Relaxed structures: amorphous Al54Si37Ta9 oxide

A learned potential made each cell by melting and quenching, and set its density. DFT then relaxed only the atoms.

A cell of the glass (Al15O50Si10Ta3), relaxed in r2SCAN:
78
Lattice="10.1565 0 0 0 10.1565 0 0 0 10.1565" pbc="T T T"
O 0.313 5.408 0.421
Al 4.404 6.883 0.417
O 7.569 4.783 0.499
O 4.995 8.637 0.573
O 2.962 2.911 0.717
O 8.572 7.563 0.761
O 4.841 0.859 0.86
O 4.861 5.214 0.955
Al 8.737 5.872 0.997
Al 4.616 2.649 1.063
O 8.279 1.648 1.271
Si 4.847 9.684 1.848
Al 1.007 5.664 2.124
O 3.916 6.912 2.226
O 9.995 10.099 2.43
Al 4.031 5.039 2.55
O 9.453 5.549 2.605
O 4.887 3.311 2.721
O 2.332 4.82 2.665
O 3.446 9.395 2.651
O 1.423 7.487 2.804
O 6.141 9.793 2.753
Ta 8.597 1.209 3.104
Si 3.038 7.887 3.135
Ta 10.092 8.661 3.674
O 7.009 2.03 3.843
O 9.71 2.352 4.026
O 6.241 7.405 4.076
Al 6.716 9.063 4.24
O 8.385 9.737 4.178
O 4.741 5.264 4.283
Al 8.848 5.583 4.273
Ta 5.933 3.488 4.43
O 7.338 4.684 4.528
O 9.085 7.31 4.452
O 3.603 7.621 4.66
Si 5.047 6.766 4.916
O 1.184 9.179 4.874
O 10.066 4.743 5.148
Si 10.063 3.184 5.446
O 6.137 9.709 5.665
O 1.316 2.634 5.939
O 5.193 2.916 6.049
O 3.405 0.296 6.215
Al 2.145 9.17 6.327
O 8.801 2.86 6.465
O 5.471 6.732 6.49
Al 2.29 1.585 6.841
Al 5.028 10.1 6.811
O 2.523 7.785 7.234
O 1.21 0.203 7.318
Al 5.202 2.784 7.929
Si 8.212 3.436 7.87
O 6.685 3.99 7.901
Si 6 7.394 7.888
O 5.4 1.037 8.137
O 3.187 2.467 8.136
O 7.55 7.777 8.137
O 5.117 8.789 8.099
O 1.439 5.606 8.225
O 9.19 4.622 8.38
Si 1.892 7.138 8.567
O 8.214 2.146 8.858
O 0.628 8.116 8.962
Al 0.894 9.854 8.968
Si 0.473 4.678 9.102
O 5.539 6.393 9.107
O 0.936 3.136 9.249
Al 8.404 8.501 9.505
Al 5.42 9.982 9.485
Si 2.301 2.305 9.582
O 9.431 10.085 9.574
O 5.351 3.157 9.703
O 2.003 0.734 9.778
Al 6.094 4.777 9.823
O 2.867 7.075 9.826
O 7.15 9.959 9.836
Si 8.26 1.008 9.946

A cell of the glass (Al16O51Si11Ta2), relaxed in r2SCAN:
80
Lattice="10.2332 0 0 0 10.2332 0 0 0 10.2332" pbc="T T T"
O 3.109 1.113 0.049
O 6.168 1.283 0.25
O 4.049 4.168 0.419
O 5.93 8.157 0.381
Al 10.051 2.491 0.69
Si 7.454 8.401 0.888
O 0.006 0.805 0.968
O 2.215 7.36 1.003
O 1.165 3.555 1.197
Al 2.901 3.781 1.585
Si 6.162 0.565 1.678
O 7.972 7.179 1.729
Al 3.27 0.807 1.789
O 7.379 9.739 1.811
O 4.737 10.217 2.115
O 9.199 3.188 2.198
Si 0.377 0.021 2.316
Al 1.267 7.429 2.439
O 0.033 8.674 2.352
O 1.958 0.049 2.587
O 3.332 2.422 2.672
Al 0.524 4.44 2.673
O 6.54 1.674 2.808
O 2.33 4.947 2.825
O 0.031 6.117 2.83
Al 8.774 7.066 3.232
O 9.826 0.898 3.521
Si 9.184 2.368 3.607
O 4.917 5.804 3.933
O 2.289 7.383 3.922
Al 3.204 5.795 4.123
O 7.666 5.986 4.094
O 0.05 3.478 4.33
Si 6.436 1.76 4.399
Al 3.504 2.592 4.448
O 9.026 8.239 4.549
O 7.949 2.354 4.668
Si 6.241 6.172 4.734
O 5.18 2.598 4.886
O 2.961 4.16 5.145
O 6.26 0.332 5.265
O 2.431 1.559 5.342
O 5.981 7.747 5.28
Al 2.218 7.945 5.605
O 1.002 9.58 5.696
Si 9.83 8.604 5.83
Al 10.205 3.471 6.089
O 3.006 6.373 6.087
O 3.606 8.992 6.061
O 6.331 5.305 6.162
Ta 5.409 9.206 6.227
O 0.563 7.325 6.277
Si 1.487 0.815 6.36
Si 2.717 4.858 6.599
O 0.123 1.751 6.662
O 8.644 3.483 6.916
O 1.034 4.7 6.868
O 9.002 9.142 7.052
Ta 7.269 4.764 7.646
Al 0.249 6.227 7.661
O 2.085 0.65 7.832
O 3.563 4.328 7.808
Al 8.942 2.008 7.928
O 8.783 5.906 7.86
O 6.233 8.516 7.877
O 4.716 0.562 8.131
O 7.601 0.843 8.111
O 6.355 3.221 8.303
Al 7.877 9.321 8.313
Al 6.073 1.559 8.819
O 1.345 6.806 8.82
Si 3.251 0.299 8.917
O 6.089 5.718 8.909
Al 4.425 4.917 9.206
Al 5.544 7.402 9.18
O 3.021 8.943 9.182
O 3.911 6.674 9.252
O 9.442 2.742 9.358
Si 2.518 7.477 9.688
O 8.342 8.674 9.79

A cell of the glass (Al15O50Si10Ta3), relaxed in r2SCAN:
78
Lattice="10.1565 0 0 0 10.1565 0 0 0 10.1565" pbc="T T T"
Si 1.658 5.837 0.063
Al 7.165 7.509 0.097
O 0.855 0.944 0.361
O 8.732 3.84 0.55
Al 2.594 0.528 0.713
O 7.653 9.132 0.685
Al 9.508 2.295 0.85
Ta 6.794 0.519 1.194
O 3.41 1.933 1.162
Si 4.571 3.072 1.327
O 3.238 9.052 1.434
O 5.992 2.333 1.503
O 1.384 5.426 1.649
O 7.505 6.87 1.711
O 8.463 1.31 1.926
O 0.296 2.692 2.346
O 5.466 9.887 2.305
O 4.339 4.125 2.496
O 4.958 7.242 2.501
Si 4.376 8.757 2.677
Si 6.556 6.881 2.958
Ta 0.768 4.434 3.117
Al 9.108 1.939 3.483
O 6.81 5.455 3.741
O 8.926 3.738 3.858
O 2.166 3.763 3.988
O 6.801 8.044 4.011
O 3.698 9.032 4.112
Al 3.936 3.948 4.158
O 7.527 1.089 4.408
O 0.489 5.804 4.471
O 4.528 2.3 4.652
Si 7.729 4.535 4.651
O 9.92 1.109 4.829
O 4.361 5.153 5.267
O 6.823 3.469 5.425
Ta 6.001 1.752 5.542
Si 8.64 0.519 5.595
Al 6.887 8.441 5.643
Si 4.039 9.173 5.712
O 8.57 5.349 5.81
O 5.627 9.778 5.782
O 8.453 9.126 5.913
Si 0.087 5.572 6.027
O 3.129 0.119 6.415
Al 4.887 6.209 6.478
O 4.043 7.757 6.455
O 6.595 6.937 6.579
O 0.924 4.375 6.665
O 7.967 1.306 6.859
O 9.977 6.853 7.017
O 5.561 1.984 7.365
Al 8.076 6.328 7.402
Al 2.874 0.987 7.85
O 1.138 1.689 8.043
O 3.289 2.742 7.961
Al 1.658 3.506 7.976
O 4.824 5.227 7.965
O 8.567 4.936 8.31
Al 7.213 1.64 8.422
Al 4.93 3.442 8.376
O 0.153 9.465 8.413
Al 9.924 7.793 8.567
O 8.193 7.53 8.752
O 6.753 3.277 8.938
Si 0.173 0.758 9.007
O 8.937 1.546 9.344
O 3.105 9.962 9.262
O 1.56 4.471 9.395
O 6.276 0.699 9.557
Si 7.747 4.424 9.578
Al 4.898 5.804 9.687
O 0.709 7.043 9.789
O 5.336 7.665 9.772
O 6.683 5.617 9.944
O 3.177 6.553 10.027
Al 3.726 8.328 9.958
O 4.523 4.002 10.096

A cell of the glass (Al16O51Si11Ta2), relaxed in r2SCAN:
80
Lattice="10.2332 0 0 0 10.2332 0 0 0 10.2332" pbc="T T T"
Al 5.583 3.464 0.072
O 9.032 6.417 0.195
O 8.573 1.633 0.265
O 3.12 2.309 0.457
O 6.975 8.565 0.473
O 6.016 1.766 0.795
O 0.653 2.434 0.893
O 1.777 5.759 0.926
Si 5.429 8.655 0.905
O 1.822 0.102 1.072
Al 8.291 7.65 1.086
O 5.782 4.72 1.236
Al 1.264 8.751 1.255
Si 1.937 1.653 1.459
O 4.956 7.169 1.467
O 9.677 8.748 1.755
Si 5.898 6.037 2.132
O 5.269 9.64 2.216
O 7.371 6.824 2.449
Al 6.364 1.126 2.511
Si 1.739 6.183 2.509
O 1.992 7.778 2.477
O 7.896 0.258 2.616
O 2.144 1.826 3.033
Si 9.113 9.642 3.091
O 0.368 5.848 3.272
O 7 2.62 3.383
O 2.896 5.335 3.356
O 5.622 5.844 3.753
Al 4.687 9.609 3.935
O 5.265 1.023 3.975
O 0.094 0.02 4.057
O 8.609 8.549 4.217
Al 7.219 7.347 4.25
Al 1.713 0.897 4.448
O 2.974 9.789 4.62
O 5.737 8.329 4.741
Ta 4.041 5.408 4.85
Al 10.11 6.193 4.881
Ta 6.287 2.474 5.072
O 4.752 3.622 5.128
O 8.303 6.222 5.161
O 3.451 7.235 5.222
O 0.638 7.673 5.51
Al 9.806 9.161 5.669
Al 2.272 8.524 5.816
O 1.447 2.081 5.853
O 7.48 3.578 5.995
O 0.005 4.727 5.988
O 6.513 0.967 6.255
O 2.823 4.772 6.387
Al 8.423 4.933 6.415
Al 1.4 3.761 6.518
Al 4.901 7.819 6.465
O 1.094 9.863 6.474
O 5.045 5.99 6.697
O 8.563 9.618 6.759
Si 7.067 10.005 7.238
O 3.361 8.558 7.291
O 6.103 8.726 7.309
Al 1.255 1.122 7.423
Al 3.956 5.062 7.78
O 8.423 5.657 7.958
O 1.882 3.127 8.159
O 2.825 0.848 8.473
O 0.04 1.44 8.606
O 7.024 0.436 8.737
O 0.719 5.976 8.744
O 4.291 3.518 8.862
Al 3.171 9.245 8.91
O 3.332 6.085 9.002
Si 3.027 2.434 9.07
O 6.828 3.106 9.152
Si 9.43 5.487 9.182
O 9.578 3.906 9.496
Si 1.942 6.445 9.687
Si 7.159 1.648 9.75
O 1.864 8.134 9.847
Si 9.867 2.368 9.871
O 4.469 9.167 9.981

A cell of the glass (Al15O52Si11Ta3), relaxed in r2SCAN:
81
Lattice="10.3023 0 0 0 10.3023 0 0 0 10.3023" pbc="T T T"
O 8.987 0.775 0.316
Si 2.47 1.864 0.545
Al 7.954 2.349 0.546
Si 5.102 3.15 0.498
O 5.017 4.775 0.586
O 9.847 5.187 0.573
Al 6.417 8.44 0.585
O 5.739 10.032 0.642
Si 9.446 9.526 0.762
O 3.49 7.892 0.912
O 8.148 8.604 0.937
O 3.214 0.545 1.104
O 1.492 2.549 1.611
Si 4.776 0.521 1.652
O 5.139 2.117 1.809
Al 5.171 5.935 1.844
O 6.27 7.304 1.972
O 0.132 9.724 2.028
O 7.996 3.104 2.076
Si 10.147 5.672 2.07
O 0.788 7.029 2.175
Al 2.544 7.442 2.32
O 8.599 5.815 2.735
O 3.663 6.16 2.786
O 0.606 4.567 2.969
Si 1.542 3.262 3.081
O 5.789 4.796 3.112
Al 7.657 7.305 3.138
O 4.875 10.045 3.059
Al 7.523 4.298 3.204
O 2.527 8.913 3.367
O 3.084 3.581 3.532
O 8.895 8.401 3.681
Ta 0.326 8.933 3.822
Al 4.175 4.863 3.919
Si 3.83 9.584 4.222
O 1.139 2.295 4.282
O 6.94 6.87 4.664
O 1.094 7.473 4.785
O 7.719 4.295 4.947
O 3.362 0.596 4.991
O 4.562 8.511 5.172
O 0.134 10.158 5.216
Al 2.554 2.086 5.294
O 4.347 5.727 5.424
Al 5.47 7.109 5.609
O 9.176 2.08 5.938
Al 7.846 5.825 5.976
O 9.469 6.343 5.962
O 3.564 3.338 6.141
Si 0.677 6.762 6.189
Al 7.858 3.119 6.261
Si 10.254 1.005 6.38
O 6.245 2.561 6.592
O 1.724 5.597 6.619
O 1.555 1.461 6.738
Al 3.421 5.208 6.869
O 6.461 6.488 7.007
Si 4.812 2.877 7.212
O 0.728 8.025 7.278
O 8.321 4.445 7.395
O 9.818 0.533 7.857
O 4.125 1.629 7.94
O 4.794 4.366 7.955
O 3.954 6.601 7.988
Al 2.601 0.859 8.094
Al 5.682 5.988 8.547
O 2.999 9.52 8.567
O 9.51 6.645 8.757
Si 0.401 7.734 8.83
Ta 8.792 4.97 9.204
Al 10.014 1.449 9.287
Ta 3.47 7.918 9.336
O 1.527 1.449 9.527
O 1.754 7.091 9.454
O 9.149 2.982 9.565
O 7.116 5.484 9.579
O 5.526 7.574 9.587
O 10.296 8.99 9.777
O 6.435 2.67 10.017
O 3.579 2.857 10.238

A cell of the glass (Al16O51Si11Ta2), relaxed in r2SCAN:
80
Lattice="10.2332 0 0 0 10.2332 0 0 0 10.2332" pbc="T T T"
O 0.969 3.894 0.167
O 5.672 9.231 0.185
Si 1.049 9.914 0.308
O 2.635 9.843 0.427
Al 5.397 4.955 0.593
Al 3.931 8.766 0.562
Si 6.226 0.543 0.747
O 6.021 6.58 0.791
O 2.136 5.755 1.202
O 5.006 1.413 1.443
Si 0.982 4.728 1.695
O 0.296 9.5 1.66
O 7.227 0.226 1.909
O 5.174 4.03 2.018
O 9.865 5.405 2.132
O 4.165 8.352 2.225
Si 4.965 2.576 2.62
O 1.371 3.684 2.884
O 8.781 7.868 3.077
Ta 9.766 9.405 3.409
O 3.579 2.515 3.471
Al 9.103 6.184 3.468
Al 7.108 0.626 3.629
O 8.865 0.778 3.691
O 7.596 5.339 3.697
Si 4.783 8.281 3.683
O 6.12 2.182 3.756
O 5.256 6.758 4.033
Si 2.424 3.476 4.079
O 5.95 9.444 4.064
O 1.142 9.337 4.324
O 2.926 4.855 4.715
Si 6.476 5.849 4.692
O 3.812 8.894 4.884
O 9.837 6.54 5.098
O 1.746 2.621 5.39
O 5.703 4.478 5.36
O 8.874 9.182 5.397
Al 2.2 8.996 5.616
O 6.934 0.873 5.662
Al 6.033 2.536 5.688
Al 5.284 10.028 5.689
O 7.073 6.803 5.842
O 4.528 1.462 5.905
Al 8.618 7.554 5.943
Al 4.086 5.083 5.978
O 9.454 1.97 6.167
Al 8.592 0.43 6.332
Si 0.417 2.968 6.411
O 0.222 4.518 6.54
Al 0.461 6.237 6.745
O 1.677 7.691 6.678
O 2.396 0.062 6.829
O 4.278 6.531 6.898
Ta 3.011 1.781 7.14
O 3.792 3.757 7.098
O 5.134 9.131 7.148
O 6.371 2.826 7.515
O 9.384 7.265 7.534
O 1.201 2.531 7.846
Si 4.839 7.713 7.812
O 8.682 10.028 7.923
Al 1.921 7.755 8.442
O 1.52 6.042 8.521
Al 4.769 3.486 8.575
O 6.16 7.292 8.618
O 3.92 1.878 8.725
Al 9.177 8.6 8.716
Si 7.23 2.698 8.948
O 8.786 2.988 8.987
O 3.627 7.945 9.061
O 0.699 8.75 9.329
Al 0.198 2.598 9.402
O 6.81 1.313 9.694
O 6.259 3.85 9.664
O 3.968 4.692 9.68
Al 2.254 5.122 9.804
O 0.495 1.084 10.075
Si 6.635 7.747 10.098
O 8.158 8.15 10.071
